Relaxed surfaces of C15Hf30PBr29Au (Cm)

Miller indices refer to the conventional cell with roughly a = 18.0 Å, b = 17.4 Å, c = 10.3 Å, beta = 90.1°. A slab's termination, or an adsorbate's site, needn't be the most stable one. Unless it was free, the lattice is the bulk crystal's, which may come from another functional.

A (001) slab (1 Au, 29 Br, 15 C, 30 Hf and 1 P atoms), relaxed in r2SCAN with the first 30 atoms held:
76
Lattice="12.4996 0 0 -0.4765 12.4905 0 0 0 23.0744" pbc="T T F"
C 12.144 0.342 10.581
C 8.761 1.177 10.554
C 5.389 2.012 10.585
C 2.037 2.848 10.594
C 11.181 3.691 10.554
C 7.797 4.527 10.564
C 4.442 5.344 10.592
C 1.077 6.185 10.59
C 10.218 7.029 10.585
C 6.852 7.848 10.592
C 3.488 8.674 10.591
C 0.123 9.511 10.593
C 9.255 10.347 10.594
C 5.884 11.178 10.59
C 2.524 12.005 10.593
Hf 4.924 0.078 11.738
Hf 1.548 0.903 11.739
Hf 10.647 1.783 11.748
Hf 3.963 3.4 11.74
Hf 0.592 4.242 11.739
Hf 6.368 5.902 11.741
Hf 3.003 6.734 11.738
Hf 12.132 7.568 11.738
Hf 8.777 8.401 11.74
Hf 5.409 9.233 11.738
Hf 2.045 10.063 11.737
Hf 11.18 10.909 11.739
Hf 7.806 11.737 11.739
Hf 7.375 2.585 11.771
Hf 9.721 5.023 11.771
Br 4.917 0.072 7.512
Br 1.554 0.903 7.504
Br 10.689 1.743 7.508
Br 7.32 2.573 7.509
Br 3.957 3.403 7.515
Br 0.597 4.24 7.513
Br 9.731 5.077 7.509
Br 6.368 5.902 7.517
Br 3.004 6.733 7.518
Br 12.138 7.575 7.512
Br 8.774 8.406 7.515
Br 5.41 9.232 7.518
Br 2.048 10.06 7.507
Br 11.18 10.903 7.504
Br 7.809 11.733 7.513
Hf 6.835 0.634 9.443
Hf 3.456 1.453 9.444
Hf 0.118 2.288 9.442
Hf 9.243 3.135 9.434
Hf 5.878 3.953 9.447
Hf 2.517 4.789 9.45
Hf 11.65 5.637 9.443
Hf 8.297 6.466 9.447
Hf 4.929 7.287 9.449
Hf 1.561 8.123 9.447
Hf 10.703 8.982 9.444
Hf 7.333 9.793 9.45
Hf 3.966 10.621 9.447
Hf 0.615 11.44 9.441
Hf 9.741 12.285 9.442
P 9.25 3.128 13.386
Br 6.837 0.622 13.663
Br 3.479 1.46 13.667
Br 0.12 2.293 13.653
Br 5.872 3.965 13.662
Br 2.515 4.795 13.666
Br 11.662 5.635 13.663
Br 8.285 6.471 13.662
Br 4.923 7.293 13.667
Br 1.563 8.124 13.667
Br 10.696 8.958 13.667
Br 7.327 9.794 13.666
Br 3.964 10.619 13.667
Br 0.602 11.452 13.667
Br 9.736 12.283 13.653
Au 9.268 3.11 15.621

A (001) slab with H added as an adsorbate (1 Au, 29 Br, 15 C, 1 H, 30 Hf and 1 P atoms), relaxed in r2SCAN with the first 60 atoms held:
77
Lattice="12.4996 0 0 -0.4765 12.4905 0 0 0 23.0744" pbc="T T F"
Br 4.917 0.072 6.262
Br 1.554 0.903 6.254
Br 10.689 1.743 6.258
Br 7.32 2.573 6.259
Br 3.957 3.403 6.265
Br 0.597 4.24 6.263
Br 9.731 5.077 6.259
Br 6.368 5.902 6.267
Br 3.004 6.733 6.268
Br 12.138 7.575 6.262
Br 8.774 8.406 6.265
Br 5.41 9.232 6.268
Br 2.048 10.06 6.257
Br 11.18 10.903 6.254
Br 7.809 11.733 6.263
Hf 6.835 0.634 8.193
Hf 3.456 1.453 8.194
Hf 0.118 2.288 8.192
Hf 9.243 3.135 8.184
Hf 5.878 3.953 8.197
Hf 2.517 4.789 8.2
Hf 11.65 5.637 8.193
Hf 8.297 6.466 8.197
Hf 4.929 7.287 8.199
Hf 1.561 8.123 8.197
Hf 10.703 8.982 8.194
Hf 7.333 9.793 8.2
Hf 3.966 10.621 8.197
Hf 0.615 11.44 8.191
Hf 9.741 12.285 8.192
C 12.144 0.342 9.331
C 8.761 1.177 9.304
C 5.389 2.012 9.335
C 2.037 2.848 9.344
C 11.181 3.691 9.304
C 7.797 4.527 9.314
C 4.442 5.344 9.342
C 1.077 6.185 9.34
C 10.218 7.029 9.335
C 6.852 7.848 9.342
C 3.488 8.674 9.341
C 0.123 9.511 9.343
C 9.255 10.347 9.344
C 5.884 11.178 9.34
C 2.524 12.005 9.343
Hf 4.924 0.078 10.488
Hf 1.548 0.903 10.489
Hf 10.647 1.783 10.498
Hf 7.375 2.585 10.521
Hf 3.963 3.4 10.49
Hf 0.592 4.242 10.489
Hf 9.721 5.023 10.521
Hf 6.368 5.902 10.491
Hf 3.003 6.734 10.488
Hf 12.132 7.568 10.488
Hf 8.777 8.401 10.49
Hf 5.409 9.233 10.488
Hf 2.045 10.063 10.487
Hf 11.18 10.909 10.489
Hf 7.806 11.737 10.489
P 9.249 3.13 12.173
Br 6.841 0.625 12.403
Br 3.48 1.462 12.41
Br 0.116 2.298 12.392
Br 5.876 3.968 12.402
Br 2.515 4.797 12.41
Br 11.661 5.631 12.403
Br 8.281 6.468 12.402
Br 4.921 7.295 12.411
Br 1.563 8.126 12.412
Br 10.695 8.958 12.41
Br 7.326 9.794 12.41
Br 3.963 10.62 12.412
Br 0.6 11.454 12.41
Br 9.731 12.287 12.392
Au 9.249 3.082 14.498
H 9.245 3.035 16.101

A (001) slab with OH added as an adsorbate (1 Au, 29 Br, 15 C, 1 H, 30 Hf, 1 O and 1 P atoms), relaxed in r2SCAN with the first 60 atoms held:
78
Lattice="12.4996 0 0 -0.4765 12.4905 0 0 0 23.0744" pbc="T T F"
Br 4.917 0.072 6.262
Br 1.554 0.903 6.254
Br 10.689 1.743 6.258
Br 7.32 2.573 6.259
Br 3.957 3.403 6.265
Br 0.597 4.24 6.263
Br 9.731 5.077 6.259
Br 6.368 5.902 6.267
Br 3.004 6.733 6.268
Br 12.138 7.575 6.262
Br 8.774 8.406 6.265
Br 5.41 9.232 6.268
Br 2.048 10.06 6.257
Br 11.18 10.903 6.254
Br 7.809 11.733 6.263
Hf 6.835 0.634 8.193
Hf 3.456 1.453 8.194
Hf 0.118 2.288 8.192
Hf 9.243 3.135 8.184
Hf 5.878 3.953 8.197
Hf 2.517 4.789 8.2
Hf 11.65 5.637 8.193
Hf 8.297 6.466 8.197
Hf 4.929 7.287 8.199
Hf 1.561 8.123 8.197
Hf 10.703 8.982 8.194
Hf 7.333 9.793 8.2
Hf 3.966 10.621 8.197
Hf 0.615 11.44 8.191
Hf 9.741 12.285 8.192
C 12.144 0.342 9.331
C 8.761 1.177 9.304
C 5.389 2.012 9.335
C 2.037 2.848 9.344
C 11.181 3.691 9.304
C 7.797 4.527 9.314
C 4.442 5.344 9.342
C 1.077 6.185 9.34
C 10.218 7.029 9.335
C 6.852 7.848 9.342
C 3.488 8.674 9.341
C 0.123 9.511 9.343
C 9.255 10.347 9.344
C 5.884 11.178 9.34
C 2.524 12.005 9.343
Hf 4.924 0.078 10.488
Hf 1.548 0.903 10.489
Hf 10.647 1.783 10.498
Hf 7.375 2.585 10.521
Hf 3.963 3.4 10.49
Hf 0.592 4.242 10.489
Hf 9.721 5.023 10.521
Hf 6.368 5.902 10.491
Hf 3.003 6.734 10.488
Hf 12.132 7.568 10.488
Hf 8.777 8.401 10.49
Hf 5.409 9.233 10.488
Hf 2.045 10.063 10.487
Hf 11.18 10.909 10.489
Hf 7.806 11.737 10.489
P 9.256 3.136 12.181
Br 6.842 0.626 12.402
Br 3.48 1.462 12.41
Br 0.116 2.297 12.392
Br 5.877 3.967 12.402
Br 2.515 4.796 12.41
Br 11.66 5.632 12.403
Br 8.282 6.469 12.403
Br 4.921 7.295 12.411
Br 1.563 8.126 12.412
Br 10.695 8.958 12.41
Br 7.326 9.795 12.41
Br 3.963 10.62 12.412
Br 0.6 11.454 12.409
Br 9.732 12.287 12.392
Au 9.259 3.051 14.405
O 9.269 2.858 16.382
H 9.2 3.732 16.78

A (001) slab with OH added as an adsorbate (1 Au, 29 Br, 15 C, 1 H, 30 Hf, 1 O and 1 P atoms), relaxed in r2SCAN with the first 60 atoms held:
78
Lattice="12.4996 0 0 -0.4765 12.4905 0 0 0 23.0744" pbc="T T F"
Br 4.917 0.072 6.262
Br 1.554 0.903 6.254
Br 10.689 1.743 6.258
Br 7.32 2.573 6.259
Br 3.957 3.403 6.265
Br 0.597 4.24 6.263
Br 9.731 5.077 6.259
Br 6.368 5.902 6.267
Br 3.004 6.733 6.268
Br 12.138 7.575 6.262
Br 8.774 8.406 6.265
Br 5.41 9.232 6.268
Br 2.048 10.06 6.257
Br 11.18 10.903 6.254
Br 7.809 11.733 6.263
Hf 6.835 0.634 8.193
Hf 3.456 1.453 8.194
Hf 0.118 2.288 8.192
Hf 9.243 3.135 8.184
Hf 5.878 3.953 8.197
Hf 2.517 4.789 8.2
Hf 11.65 5.637 8.193
Hf 8.297 6.466 8.197
Hf 4.929 7.287 8.199
Hf 1.561 8.123 8.197
Hf 10.703 8.982 8.194
Hf 7.333 9.793 8.2
Hf 3.966 10.621 8.197
Hf 0.615 11.44 8.191
Hf 9.741 12.285 8.192
C 12.144 0.342 9.331
C 8.761 1.177 9.304
C 5.389 2.012 9.335
C 2.037 2.848 9.344
C 11.181 3.691 9.304
C 7.797 4.527 9.314
C 4.442 5.344 9.342
C 1.077 6.185 9.34
C 10.218 7.029 9.335
C 6.852 7.848 9.342
C 3.488 8.674 9.341
C 0.123 9.511 9.343
C 9.255 10.347 9.344
C 5.884 11.178 9.34
C 2.524 12.005 9.343
Hf 4.924 0.078 10.488
Hf 1.548 0.903 10.489
Hf 10.647 1.783 10.498
Hf 7.375 2.585 10.521
Hf 3.963 3.4 10.49
Hf 0.592 4.242 10.489
Hf 9.721 5.023 10.521
Hf 6.368 5.902 10.491
Hf 3.003 6.734 10.488
Hf 12.132 7.568 10.488
Hf 8.777 8.401 10.49
Hf 5.409 9.233 10.488
Hf 2.045 10.063 10.487
Hf 11.18 10.909 10.489
Hf 7.806 11.737 10.489
O 10.695 8.961 11.579
P 9.251 3.124 12.142
Br 6.839 0.621 12.408
Br 3.472 1.456 12.413
Br 0.115 2.296 12.397
Br 5.875 3.971 12.409
Br 2.51 4.8 12.41
Br 11.643 5.682 12.404
Br 8.32 6.505 12.405
Br 4.92 7.298 12.41
Br 1.515 8.14 12.407
Br 7.375 9.786 12.408
Br 3.967 10.616 12.411
Br 0.567 11.414 12.409
Br 9.744 12.233 12.396
H 10.696 8.955 12.634
Au 9.284 3.155 14.366
Br 10.704 8.932 14.533
